Relaxed structures from a DFT study of an adatom of C on free-standing monolayer 2H-MoSe2

They can include metastable forms and reference structures, such as a clean host or a free molecule. Learned potentials proposed many of the starting structures, and made any amorphous part.

A slab (CMo36Se72, net moment 2 μB), relaxed in HSE06:
109
Lattice="19.6876 0 0 -9.8438 17.05 0 0 0 19" pbc="T T F"
Se 0 2.046 7.693
Se -8.074 16.027 7.695
Se 8.076 16.029 7.697
Se 3.302 1.906 7.857
Se 6.575 1.893 7.881
Se 9.844 1.891 7.892
Se 13.113 1.893 7.881
Se 16.386 1.906 7.857
Se 4.927 4.747 7.881
Se 8.205 4.737 7.89
Se 11.483 4.737 7.89
Se 14.761 4.747 7.881
Se -1.652 4.755 7.867
Se 1.652 4.754 7.867
Se -3.281 7.583 7.894
Se 0 7.582 7.893
Se 3.281 7.583 7.894
Se 6.56 7.579 7.891
Se 9.844 7.576 7.89
Se 13.128 7.579 7.892
Se -4.917 10.417 7.895
Se -1.639 10.42 7.899
Se 1.64 10.42 7.899
Se 4.918 10.417 7.894
Se 8.196 10.41 7.881
Se 11.492 10.41 7.881
Se -6.553 13.243 7.868
Se 6.554 13.243 7.867
Se 9.844 13.237 7.857
Se -3.278 13.259 7.894
Se 0 13.26 7.899
Se 3.278 13.259 7.893
Se -4.901 16.103 7.868
Se -1.636 16.1 7.895
Se 1.637 16.101 7.894
Se 4.902 16.104 7.867
Mo 0.002 0.003 9.008
Mo 3.276 0.008 9.486
Mo 6.561 0.001 9.536
Mo 9.844 0 9.546
Mo 13.127 0.001 9.536
Mo 16.412 0.009 9.486
Mo 1.645 2.834 9.485
Mo 4.931 2.847 9.521
Mo 8.205 2.842 9.539
Mo 11.483 2.842 9.539
Mo 14.757 2.847 9.521
Mo 18.042 2.834 9.485
Mo -3.281 5.682 9.536
Mo 0 5.673 9.526
Mo 3.282 5.682 9.536
Mo 6.563 5.685 9.539
Mo 9.844 5.683 9.541
Mo 13.125 5.685 9.539
Mo -4.922 8.525 9.546
Mo -1.64 8.524 9.546
Mo 1.641 8.524 9.546
Mo 4.922 8.525 9.546
Mo 8.203 8.524 9.539
Mo 11.486 8.524 9.539
Mo -6.564 11.367 9.536
Mo -3.282 11.367 9.547
Mo 3.283 11.368 9.546
Mo 6.564 11.367 9.536
Mo 9.844 11.356 9.521
Mo -4.932 14.214 9.526
Mo -1.642 14.209 9.547
Mo 1.642 14.209 9.546
Mo 4.932 14.214 9.525
Mo 8.213 14.208 9.486
Mo 11.475 14.207 9.486
Mo 0 11.367 9.55
C 0 0 11.055
Se 3.278 1.893 11.142
Se 16.41 1.893 11.142
Se 9.844 13.264 11.143
Se 6.558 1.897 11.184
Se 9.844 1.896 11.193
Se 13.13 1.897 11.184
Se -1.635 4.706 11.168
Se 1.636 4.706 11.168
Se 4.922 4.731 11.184
Se 8.203 4.736 11.19
Se 11.485 4.736 11.19
Se 14.766 4.731 11.184
Se -3.28 7.571 11.194
Se 0 7.562 11.188
Se 3.28 7.571 11.193
Se 6.564 7.577 11.192
Se 9.844 7.578 11.19
Se 13.124 7.577 11.193
Se -4.927 10.424 11.194
Se -1.642 10.419 11.198
Se 1.643 10.419 11.198
Se 4.927 10.424 11.193
Se 8.208 10.422 11.184
Se 11.48 10.422 11.184
Se -6.586 13.28 11.168
Se -3.295 13.269 11.189
Se 0.001 13.263 11.198
Se 3.296 13.27 11.188
Se 6.586 13.281 11.168
Se -4.951 16.114 11.168
Se -1.647 16.105 11.194
Se 1.648 16.105 11.193
Se 4.951 16.114 11.168
Se 0 1.913 11.305
Se -8.188 16.093 11.306
Se 8.188 16.094 11.307

A slab (CMo36Se72, charge -1, net moment 3 μB), relaxed in r2SCAN+rVV10:
109
Lattice="19.822 0 0 -9.911 17.1663 0 0 0 19" pbc="T T F"
Se 6.489 13.283 7.684
Se 10.032 13.283 7.683
Se 8.26 16.351 7.683
Se -8.241 16.222 7.85
Se 0.012 1.922 7.855
Se 3.309 1.917 7.869
Se 6.609 1.908 7.879
Se 9.911 1.908 7.879
Se 13.212 1.917 7.869
Se 16.508 1.923 7.855
Se -1.65 4.772 7.882
Se 1.653 4.772 7.883
Se 4.955 4.77 7.882
Se 8.26 4.768 7.879
Se 11.566 4.77 7.882
Se 14.868 4.772 7.882
Se -3.302 7.63 7.887
Se 0.001 7.63 7.887
Se 3.302 7.629 7.883
Se 6.602 7.622 7.87
Se 9.919 7.622 7.869
Se 13.219 7.628 7.883
Se -4.951 10.489 7.882
Se -1.65 10.491 7.887
Se 1.65 10.489 7.883
Se 4.95 10.474 7.856
Se 8.261 10.472 7.85
Se 11.571 10.474 7.856
Se -6.588 13.354 7.856
Se -3.3 13.35 7.883
Se -0.001 13.35 7.883
Se 3.287 13.354 7.856
Se -4.944 16.211 7.869
Se -1.651 16.21 7.882
Se 1.642 16.211 7.87
Se 4.941 16.222 7.85
Mo 8.261 14.306 9.006
Mo 3.317 0.007 9.515
Mo 6.607 0 9.533
Mo 9.914 0.001 9.533
Mo 13.204 0.007 9.515
Mo 18.171 2.846 9.518
Mo 1.654 2.858 9.529
Mo 4.956 2.86 9.533
Mo 8.26 2.861 9.534
Mo 11.564 2.86 9.533
Mo 14.867 2.858 9.529
Mo -3.304 5.721 9.539
Mo 0.003 5.721 9.539
Mo 3.303 5.724 9.54
Mo 6.609 5.724 9.533
Mo 9.911 5.723 9.533
Mo 13.218 5.724 9.539
Mo -4.957 8.582 9.539
Mo -1.65 8.583 9.543
Mo 1.656 8.583 9.54
Mo 4.96 8.585 9.53
Mo 8.26 8.57 9.515
Mo 11.561 8.584 9.53
Mo -3.302 11.447 9.54
Mo 0.002 11.447 9.54
Mo 3.318 11.452 9.519
Mo 6.613 11.46 9.48
Mo 9.909 11.46 9.48
Mo 13.203 11.452 9.519
Mo -4.957 14.308 9.53
Mo -1.651 14.303 9.54
Mo 1.656 14.308 9.53
Mo 4.972 14.302 9.48
Mo 11.549 14.302 9.48
Mo 6.62 17.156 9.479
Mo 9.901 17.155 9.479
Se 8.261 10.499 11.138
C 8.261 14.306 11.066
Se -8.265 16.209 11.138
Se 4.964 16.209 11.138
Se -0.005 1.875 11.166
Se 3.304 1.902 11.184
Se 6.607 1.907 11.189
Se 9.913 1.907 11.189
Se 13.217 1.902 11.184
Se 16.526 1.875 11.167
Se -1.651 4.752 11.185
Se 1.651 4.76 11.192
Se 4.959 4.768 11.19
Se 8.26 4.77 11.189
Se 11.562 4.768 11.19
Se 14.87 4.761 11.192
Se -3.305 7.628 11.195
Se 0.004 7.628 11.195
Se 3.311 7.636 11.192
Se 6.613 7.633 11.184
Se 9.908 7.633 11.184
Se 13.21 7.635 11.192
Se -4.969 10.499 11.185
Se -1.651 10.493 11.196
Se 1.668 10.499 11.186
Se 4.982 10.512 11.167
Se 11.539 10.512 11.167
Se -6.637 13.363 11.167
Se -3.31 13.354 11.192
Se 0.009 13.354 11.193
Se 3.336 13.363 11.167
Se -4.96 16.215 11.184
Se -1.651 16.215 11.19
Se 1.658 16.215 11.184
Se 6.597 13.345 11.316
Se 9.925 13.345 11.317
Se 8.261 16.227 11.316

A slab (CMo36Se72, charge -1, net moment 1 μB), relaxed in r2SCAN+rVV10:
109
Lattice="19.822 0 0 -9.911 17.1663 0 0 0 19" pbc="T T F"
Se 4.918 10.465 7.634
Se 8.261 10.489 7.639
Se 11.597 10.469 7.64
Se 6.525 13.32 7.597
Se 9.991 13.325 7.601
Se -0.008 1.889 7.725
Se 3.295 1.903 7.703
Se 6.605 1.902 7.693
Se 9.918 1.901 7.694
Se 13.228 1.902 7.707
Se 16.528 1.886 7.729
Se -1.652 4.753 7.707
Se 1.644 4.76 7.692
Se 4.948 4.76 7.678
Se 8.261 4.761 7.674
Se 11.574 4.76 7.681
Se 14.875 4.759 7.696
Se -3.299 7.624 7.687
Se -0.006 7.623 7.685
Se 3.29 7.62 7.673
Se 6.596 7.621 7.651
Se 9.926 7.622 7.653
Se 13.228 7.621 7.678
Se -4.944 10.492 7.682
Se -1.653 10.492 7.689
Se 1.637 10.491 7.678
Se -6.603 13.368 7.698
Se -3.305 13.357 7.701
Se 0.001 13.357 7.7
Se 3.298 13.367 7.693
Se -8.282 16.236 7.73
Se -4.963 16.214 7.707
Se -1.65 16.212 7.703
Se 1.665 16.214 7.708
Se 4.985 16.236 7.733
Se 8.261 16.19 7.79
Mo 8.255 14.134 9.182
Mo 4.955 2.864 9.348
Mo 8.261 2.861 9.341
Mo 3.301 5.722 9.338
Mo 6.604 5.723 9.322
Mo 9.917 5.723 9.324
Mo 13.219 5.722 9.342
Mo -4.95 8.583 9.339
Mo -1.652 8.582 9.344
Mo 1.646 8.582 9.335
Mo 4.947 8.582 9.317
Mo 8.26 8.569 9.288
Mo 11.571 8.583 9.321
Mo -6.604 11.436 9.33
Mo -3.301 11.443 9.348
Mo -0.003 11.442 9.346
Mo 3.299 11.433 9.325
Mo 6.544 11.431 9.264
Mo 9.97 11.436 9.27
Mo 0 0.022 9.422
Mo 3.306 0.007 9.369
Mo 6.607 0.001 9.357
Mo 9.915 0 9.358
Mo 13.218 0.006 9.371
Mo 16.528 0.019 9.427
Mo -1.651 2.861 9.381
Mo 1.652 2.869 9.362
Mo 11.566 2.863 9.351
Mo 14.869 2.868 9.367
Mo -3.303 5.725 9.353
Mo 0.001 5.725 9.351
Mo -8.265 14.313 9.359
Mo -4.955 14.306 9.362
Mo -1.651 14.304 9.359
Mo 1.653 14.304 9.36
Mo 4.961 14.305 9.356
Se 8.257 10.493 10.908
Se 0.017 1.947 11.05
Se 3.312 1.921 11.019
Se 6.611 1.916 11.004
Se 9.91 1.915 11.005
Se 13.209 1.918 11.022
Se -1.65 4.785 11.017
Se 1.658 4.784 11.009
Se 4.962 4.78 10.992
Se 8.26 4.781 10.983
Se 11.558 4.78 10.995
Se 14.863 4.784 11.013
Se -3.305 7.636 11.003
Se 0.003 7.636 11.001
Se 3.308 7.636 10.987
Se 6.615 7.641 10.964
Se 9.903 7.641 10.967
Se 13.21 7.636 10.991
Se -4.96 10.489 10.996
Se -1.651 10.487 11.005
Se 1.656 10.487 10.993
Se 4.957 10.498 10.98
Se 11.558 10.5 10.984
Se -6.617 13.335 11.005
Se -3.304 13.345 11.013
Se 0.002 13.344 11.012
Se 3.313 13.33 11.003
Se -8.241 16.209 11.04
Se -4.951 16.213 11.019
Se -1.65 16.214 11.013
Se 1.651 16.211 11.02
Se 4.944 16.202 11.038
Se 16.507 1.946 11.053
Se 6.654 13.382 11.051
Se 9.86 13.393 11.061
C 8.258 14.629 11.26
Se 8.269 16.52 11.403

A slab (CMo36Se72, charge -2), relaxed in r2SCAN+rVV10:
109
Lattice="19.822 0 0 -9.911 17.1663 0 0 0 19" pbc="T T F"
Se 10.101 13.086 7.641
Se 8.125 16.509 7.642
Se -0.023 2.036 7.814
Se -6.507 13.266 7.813
Se 3.274 1.908 7.859
Se 6.597 1.901 7.894
Se 9.905 1.904 7.928
Se 13.199 1.91 7.949
Se 16.46 1.981 7.911
Se -1.679 4.811 7.916
Se 1.642 4.81 7.893
Se 4.943 4.775 7.901
Se 8.253 4.765 7.928
Se -3.31 7.625 7.933
Se -0.007 7.646 7.913
Se 3.297 7.645 7.91
Se 6.594 7.625 7.932
Se 9.906 7.613 7.949
Se -4.932 10.445 7.916
Se 11.598 10.402 7.911
Se -1.641 10.476 7.913
Se 1.658 10.494 7.921
Se 4.967 10.509 7.93
Se 8.228 10.465 7.938
Se -3.273 13.322 7.892
Se 0.011 13.337 7.91
Se 3.326 13.352 7.93
Se -8.333 16.17 7.858
Se -4.969 16.186 7.859
Se -1.652 16.199 7.901
Se 1.642 16.203 7.932
Se 4.919 16.198 7.938
Se 11.555 4.763 7.953
Se 14.844 4.78 7.953
Se 13.214 7.604 7.953
Se 6.793 13.459 8.109
Mo 8.905 14.676 9.052
Mo 19.721 0.148 9.429
Mo 11.64 14.143 9.428
Mo 16.456 0.073 9.548
Mo 4.925 2.85 9.533
Mo 1.628 2.889 9.524
Mo 9.943 11.353 9.548
Mo -4.944 14.27 9.524
Mo -6.641 17.147 9.487
Mo -3.328 17.145 9.533
Mo 13.187 0 9.597
Mo 8.239 2.849 9.57
Mo -1.663 2.899 9.551
Mo 11.543 2.856 9.601
Mo 14.85 2.882 9.61
Mo -0.008 5.743 9.566
Mo 3.292 5.732 9.559
Mo 6.59 5.709 9.575
Mo 9.897 5.707 9.601
Mo 13.204 5.716 9.617
Mo 16.507 5.736 9.598
Mo -1.654 8.582 9.582
Mo 1.646 8.583 9.573
Mo 4.93 8.581 9.581
Mo 8.246 8.558 9.597
Mo 11.573 8.558 9.61
Mo 14.873 8.566 9.598
Mo -6.58 11.415 9.55
Mo -3.29 11.426 9.566
Mo -0.003 11.438 9.573
Mo 3.304 11.444 9.587
Mo 6.595 11.4 9.63
Mo -1.649 14.289 9.559
Mo 1.638 14.284 9.581
Mo 4.911 14.316 9.63
Mo -0.02 17.157 9.575
C 8.211 14.277 10.834
Se -8.326 16.174 11.06
Se -0.008 1.921 11.193
Se 3.263 1.867 11.162
Se 6.563 1.882 11.195
Se 9.877 1.891 11.237
Se 16.525 1.932 11.244
Se 4.927 4.741 11.21
Se 8.229 4.747 11.237
Se -1.648 4.778 11.23
Se 1.644 4.766 11.208
Se 0 7.632 11.235
Se 3.288 7.621 11.232
Se 6.579 7.612 11.238
Se -4.945 10.488 11.23
Se -1.649 10.489 11.235
Se 1.646 10.487 11.232
Se 8.272 10.469 11.239
Se 11.588 10.483 11.244
Se -6.6 13.337 11.193
Se -3.309 13.345 11.207
Se -0.015 13.341 11.232
Se 9.91 13.33 11.204
Se -5.01 16.196 11.161
Se -1.689 16.201 11.21
Se 1.623 16.197 11.238
Se 4.943 16.234 11.24
Se 8.241 16.222 11.204
Se 13.194 1.904 11.258
Se 11.542 4.756 11.264
Se 14.864 4.776 11.27
Se -3.295 7.634 11.257
Se 9.898 7.613 11.258
Se 13.221 7.623 11.27
Se 4.932 10.474 11.264
Se 3.278 13.339 11.264
Se 6.514 13.297 11.359

A slab (CMo36Se72, charge -2), relaxed in r2SCAN+rVV10:
109
Lattice="19.822 0 0 -9.911 17.1663 0 0 0 19" pbc="T T F"
Se 6.515 13.298 7.677
Se 10.01 13.292 7.672
Se 8.257 16.327 7.673
Se 0.002 1.926 7.825
Se 16.517 1.927 7.824
Se 4.945 10.482 7.829
Se 8.26 10.497 7.836
Se 11.579 10.479 7.825
Se -6.589 13.344 7.825
Se 3.291 13.346 7.828
Se -8.269 16.207 7.837
Se 4.961 16.21 7.836
Se 3.292 1.906 7.852
Se 6.603 1.904 7.861
Se 9.915 1.905 7.86
Se 13.225 1.908 7.851
Se -1.65 4.776 7.856
Se 1.65 4.774 7.859
Se 4.951 4.771 7.861
Se 8.259 4.773 7.86
Se 11.569 4.771 7.86
Se 14.87 4.774 7.859
Se -3.299 7.632 7.86
Se 0 7.632 7.861
Se 3.3 7.63 7.86
Se 6.602 7.638 7.851
Se 9.917 7.638 7.851
Se 13.222 7.629 7.859
Se -4.948 10.487 7.856
Se -1.649 10.488 7.861
Se 1.649 10.489 7.857
Se -3.299 13.347 7.86
Se 0 13.347 7.86
Se -4.961 16.203 7.852
Se -1.652 16.206 7.861
Se 1.657 16.203 7.851
Mo 8.268 14.309 9.013
Mo 16.569 0.015 9.464
Mo 19.763 0.013 9.464
Mo -1.651 2.86 9.497
Mo 1.64 2.864 9.51
Mo 4.947 2.86 9.513
Mo 8.259 2.861 9.513
Mo 11.571 2.861 9.512
Mo 14.879 2.863 9.509
Mo -3.301 5.726 9.516
Mo 0 5.727 9.517
Mo 3.3 5.725 9.518
Mo 6.604 5.729 9.512
Mo 9.915 5.729 9.512
Mo 13.219 5.724 9.517
Mo -4.95 8.583 9.516
Mo -1.65 8.584 9.519
Mo 1.65 8.584 9.517
Mo 4.95 8.592 9.51
Mo 8.26 8.587 9.496
Mo 11.571 8.592 9.509
Mo -6.607 11.444 9.497
Mo -3.3 11.441 9.517
Mo 0.001 11.442 9.517
Mo 3.308 11.446 9.499
Mo 6.577 11.487 9.468
Mo 9.95 11.48 9.464
Mo 11.546 14.246 9.464
Mo -4.958 14.293 9.51
Mo -1.65 14.3 9.518
Mo 1.657 14.295 9.51
Mo 4.976 14.257 9.468
Mo -6.615 17.162 9.495
Mo -3.309 17.159 9.513
Mo 0.005 17.16 9.513
Mo 3.307 17.164 9.496
Se 8.263 10.52 11.115
C 8.256 14.303 11.115
Se -8.292 16.193 11.111
Se 4.983 16.201 11.115
Se -0.018 1.886 11.159
Se 3.288 1.893 11.161
Se 6.601 1.904 11.166
Se 9.917 1.904 11.166
Se 13.229 1.896 11.161
Se 16.536 1.888 11.159
Se -1.651 4.757 11.166
Se 1.647 4.765 11.173
Se 4.954 4.769 11.169
Se 8.26 4.775 11.165
Se 11.565 4.77 11.169
Se 14.873 4.765 11.172
Se -3.302 7.63 11.175
Se 0.001 7.631 11.176
Se 3.306 7.637 11.174
Se 6.612 7.647 11.162
Se 9.909 7.648 11.161
Se 13.215 7.636 11.172
Se -4.964 10.496 11.166
Se -1.65 10.49 11.176
Se 1.665 10.497 11.168
Se 4.97 10.517 11.16
Se 11.555 10.515 11.159
Se -6.634 13.346 11.159
Se -3.308 13.349 11.173
Se 0.008 13.349 11.174
Se 3.334 13.349 11.16
Se -4.975 16.206 11.161
Se -1.652 16.21 11.17
Se 1.67 16.207 11.163
Se 6.596 13.345 11.328
Se 9.916 13.343 11.317
Se 8.255 16.221 11.316

A slab (CMo36Se72), relaxed in r2SCAN+rVV10:
109
Lattice="19.822 0 0 -9.911 17.1663 0 0 0 19" pbc="T T F"
Se 0.017 1.9 7.324
Se 16.476 1.932 7.292
Se 8.274 16.201 7.323
Se 3.311 1.906 7.369
Se 6.613 1.906 7.389
Se 9.918 1.903 7.407
Se -1.669 4.789 7.368
Se 1.649 4.772 7.369
Se 4.958 4.768 7.381
Se 8.265 4.767 7.395
Se 11.576 4.761 7.413
Se -3.305 7.629 7.402
Se -0.002 7.631 7.388
Se 3.302 7.631 7.384
Se 6.608 7.629 7.386
Se 9.914 7.625 7.395
Se 13.222 7.626 7.407
Se -4.95 10.484 7.399
Se -1.649 10.489 7.394
Se 1.653 10.49 7.39
Se 4.953 10.491 7.384
Se 8.26 10.488 7.381
Se 11.567 10.486 7.389
Se -6.598 13.344 7.381
Se -3.297 13.348 7.391
Se 9.916 13.346 7.369
Se 0.003 13.35 7.394
Se 3.301 13.353 7.388
Se 6.603 13.352 7.369
Se -8.242 16.203 7.355
Se -4.944 16.208 7.381
Se -1.644 16.211 7.399
Se 1.652 16.214 7.402
Se 4.929 16.217 7.368
Se 13.26 1.921 7.491
Se 14.877 4.722 7.491
Mo 6.608 -0.001 9.047
Mo 16.544 0.034 8.96
Mo 18.154 2.822 8.96
Mo 1.644 2.856 9.012
Mo 4.952 2.86 9.037
Mo -0.004 5.71 9.03
Mo 3.301 5.719 9.034
Mo 6.605 5.722 9.044
Mo 1.652 8.58 9.045
Mo 4.955 8.583 9.041
Mo 8.258 8.585 9.044
Mo -6.606 11.444 9.047
Mo 3.306 11.446 9.045
Mo 6.609 11.448 9.034
Mo 9.91 11.448 9.037
Mo -8.257 14.306 9.025
Mo -4.953 14.304 9.042
Mo 4.964 14.315 9.03
Mo 8.26 14.315 9.012
Mo -9.906 17.163 8.992
Mo -6.607 17.164 9.025
Mo 8.257 2.86 9.054
Mo 11.545 2.857 9.077
Mo -3.286 5.736 9.076
Mo 9.911 5.722 9.058
Mo 13.208 5.74 9.077
Mo -4.951 8.584 9.064
Mo -1.648 8.583 9.053
Mo 11.563 8.586 9.054
Mo -3.3 11.444 9.052
Mo 0.004 11.442 9.05
Mo -1.65 14.302 9.052
Mo 1.654 14.302 9.053
Mo 3.3 17.144 9.076
Mo 0.002 17.161 9.064
Mo 14.968 2.802 9.202
C 16.707 1.799 10.073
Se -0.039 1.898 10.652
Se 3.286 1.905 10.682
Se 6.595 1.907 10.703
Se 9.888 1.899 10.727
Se 13.143 1.859 10.744
Se -1.648 4.697 10.682
Se 1.646 4.752 10.683
Se 4.947 4.766 10.695
Se 8.25 4.771 10.708
Se 11.552 4.775 10.733
Se 14.872 4.855 10.743
Se -3.286 7.646 10.728
Se 0.003 7.61 10.7
Se 3.304 7.623 10.697
Se 6.604 7.631 10.7
Se 9.904 7.636 10.708
Se 13.21 7.654 10.727
Se -4.955 10.499 10.711
Se -1.645 10.491 10.709
Se 1.658 10.487 10.704
Se 4.961 10.494 10.697
Se 8.257 10.499 10.696
Se 11.557 10.502 10.703
Se 0.003 13.346 10.709
Se -6.613 13.358 10.695
Se -3.306 13.353 10.707
Se 3.322 13.359 10.7
Se 6.618 13.365 10.683
Se 9.904 13.368 10.682
Se -8.272 16.22 10.672
Se -4.964 16.214 10.695
Se -1.659 16.208 10.712
Se 1.647 16.189 10.728
Se 5.02 16.245 10.682
Se 8.247 16.251 10.653
Se 15.992 2.211 11.708

A slab (CMo36Se72), relaxed in HSE06:
109
Lattice="19.6876 0 0 -9.8438 17.05 0 0 0 19" pbc="T T F"
Se 0.016 1.887 7.328
Se 16.362 1.92 7.305
Se 8.218 16.093 7.327
Se 3.288 1.893 7.369
Se 6.568 1.893 7.388
Se 9.852 1.891 7.407
Se 1.638 4.74 7.37
Se 4.924 4.736 7.381
Se 8.209 4.735 7.394
Se 11.497 4.729 7.412
Se -1.658 4.755 7.372
Se -3.281 7.577 7.403
Se -0.002 7.578 7.39
Se 3.28 7.579 7.384
Se 6.563 7.578 7.385
Se 9.848 7.574 7.395
Se 13.132 7.573 7.406
Se -4.916 10.413 7.398
Se -1.637 10.417 7.394
Se 1.642 10.418 7.391
Se 4.92 10.42 7.384
Se 8.204 10.418 7.381
Se 11.489 10.415 7.388
Se -6.553 13.254 7.38
Se -3.274 13.257 7.391
Se 0.004 13.259 7.395
Se 3.28 13.263 7.389
Se 6.558 13.262 7.37
Se 9.848 13.256 7.369
Se -8.186 16.093 7.356
Se -4.91 16.098 7.38
Se -1.632 16.101 7.398
Se 1.641 16.103 7.402
Se 4.897 16.109 7.373
Se 13.17 1.908 7.491
Se 14.777 4.691 7.491
Mo 6.564 -0.001 9.039
Mo 16.433 0.035 8.961
Mo 1.633 2.837 9.007
Mo 4.919 2.84 9.029
Mo 8.201 2.84 9.046
Mo 18.03 2.802 8.961
Mo -0.003 5.67 9.026
Mo 3.279 5.68 9.027
Mo 6.561 5.683 9.036
Mo -1.637 8.525 9.047
Mo 1.641 8.521 9.038
Mo 4.922 8.525 9.034
Mo 8.203 8.527 9.036
Mo 11.485 8.528 9.046
Mo -6.561 11.367 9.039
Mo -3.277 11.366 9.045
Mo 0.004 11.364 9.043
Mo 3.285 11.368 9.038
Mo 6.565 11.371 9.027
Mo 9.844 11.37 9.029
Mo -8.2 14.208 9.018
Mo -4.919 14.207 9.034
Mo -1.638 14.205 9.045
Mo 1.642 14.205 9.047
Mo 4.932 14.217 9.026
Mo 8.204 14.218 9.007
Mo -9.838 17.046 8.987
Mo -6.561 17.048 9.018
Mo 11.469 2.84 9.07
Mo -3.265 5.699 9.071
Mo 9.844 5.683 9.051
Mo 13.119 5.699 9.07
Mo -4.917 8.526 9.056
Mo 0.002 17.045 9.056
Mo 3.276 17.029 9.071
Mo 14.86 2.787 9.195
C 16.593 1.787 10.076
Se -0.035 1.883 10.641
Se 8.195 16.139 10.642
Se 13.049 1.844 10.731
Se 3.265 1.892 10.668
Se 6.55 1.894 10.688
Se 9.821 1.887 10.712
Se -1.636 4.666 10.672
Se 1.636 4.72 10.67
Se 4.915 4.733 10.681
Se 8.194 4.738 10.693
Se 11.472 4.744 10.72
Se 14.771 4.827 10.73
Se -3.264 7.596 10.714
Se 0.004 7.558 10.686
Se 3.282 7.571 10.683
Se 6.56 7.579 10.686
Se 9.838 7.585 10.693
Se 13.12 7.602 10.712
Se -4.921 10.428 10.696
Se -1.634 10.421 10.695
Se 1.647 10.416 10.69
Se 4.928 10.422 10.683
Se 8.203 10.428 10.681
Se 11.479 10.431 10.688
Se -6.567 13.268 10.68
Se -3.283 13.262 10.692
Se 0.002 13.255 10.695
Se 3.3 13.268 10.687
Se 6.574 13.273 10.67
Se 9.838 13.277 10.668
Se -8.213 16.109 10.658
Se -4.93 16.104 10.68
Se -1.648 16.098 10.696
Se 1.633 16.078 10.714
Se 4.985 16.133 10.671
Se 15.863 2.207 11.695

A slab (CMo36Se72, charge +2), relaxed in HSE06:
109
Lattice="19.6876 0 0 -9.8438 17.05 0 0 0 19" pbc="T T F"
Se 0.001 1.909 7.704
Se 3.287 1.897 7.743
Se 6.568 1.895 7.74
Se 9.845 1.894 7.738
Se 13.123 1.895 7.741
Se 16.403 1.897 7.744
Se 4.926 4.739 7.74
Se 8.206 4.737 7.734
Se 11.485 4.737 7.734
Se 14.765 4.739 7.741
Se -3.28 7.572 7.749
Se 3.283 7.572 7.748
Se 6.563 7.579 7.738
Se 9.845 7.577 7.734
Se 13.127 7.578 7.739
Se -4.926 10.423 7.749
Se 4.928 10.423 7.749
Se 8.203 10.416 7.741
Se 11.487 10.416 7.741
Se 9.845 13.256 7.744
Se -8.189 16.096 7.704
Se -1.644 16.106 7.748
Se 1.647 16.106 7.749
Se 8.191 16.095 7.704
Se -1.643 4.712 7.758
Se 1.645 4.712 7.758
Se 0.001 7.561 7.756
Se -1.642 10.418 7.751
Se 1.645 10.418 7.751
Se -6.584 13.27 7.758
Se -3.294 13.27 7.756
Se 0.002 13.264 7.751
Se 3.297 13.27 7.756
Se 6.587 13.27 7.759
Se -4.94 16.118 7.758
Se 4.943 16.118 7.759
Mo 0.001 0 9.266
Mo 3.253 0.036 9.408
Mo 6.557 0.009 9.401
Mo 9.845 0.004 9.396
Mo 13.133 0.009 9.401
Mo 16.437 0.036 9.409
Mo 1.658 2.799 9.408
Mo 4.93 2.846 9.396
Mo 8.207 2.845 9.39
Mo 11.484 2.845 9.39
Mo 14.761 2.845 9.397
Mo 18.032 2.799 9.408
Mo 0.001 5.656 9.406
Mo 3.287 5.673 9.401
Mo 6.568 5.684 9.39
Mo 9.845 5.683 9.387
Mo 13.122 5.684 9.391
Mo 16.403 5.673 9.401
Mo -1.641 8.517 9.401
Mo 1.644 8.517 9.401
Mo 4.927 8.523 9.396
Mo 8.207 8.521 9.39
Mo 11.484 8.521 9.391
Mo 14.763 8.523 9.397
Mo -3.288 11.369 9.401
Mo 0.001 11.367 9.4
Mo 3.29 11.369 9.401
Mo 6.575 11.368 9.401
Mo 9.845 11.359 9.397
Mo 13.115 11.368 9.402
Mo -4.944 14.222 9.406
Mo -1.645 14.214 9.401
Mo 1.648 14.214 9.401
Mo 4.947 14.222 9.407
Mo 8.25 14.216 9.409
Mo 11.44 14.216 9.408
Se 6.576 1.904 11.049
Se 9.845 1.9 11.045
Se 13.114 1.904 11.05
Se 4.937 4.742 11.049
Se 8.209 4.739 11.042
Se 11.481 4.739 11.042
Se 14.753 4.742 11.05
Se 3.287 7.574 11.05
Se 6.569 7.575 11.045
Se 9.845 7.572 11.042
Se 13.122 7.575 11.045
Se 1.644 10.418 11.05
Se 8.206 10.405 11.05
Se 11.484 10.405 11.05
Se -1.64 16.108 11.05
Se 3.316 1.914 11.068
Se 16.375 1.914 11.069
Se -1.646 4.719 11.053
Se 1.649 4.719 11.052
Se -3.284 7.574 11.05
Se 0.001 7.567 11.05
Se -4.926 10.418 11.05
Se -1.642 10.418 11.05
Se 4.928 10.418 11.05
Se 9.846 13.223 11.069
Se -6.579 13.264 11.053
Se -3.289 13.267 11.05
Se 0.001 13.264 11.05
Se 3.292 13.267 11.051
Se 6.582 13.264 11.053
Se -4.932 16.117 11.052
Se 1.643 16.108 11.05
Se 4.934 16.117 11.053
Se 0.002 1.941 11.207
Se -8.162 16.08 11.207
Se 8.165 16.08 11.208
C 0.001 0 11.296
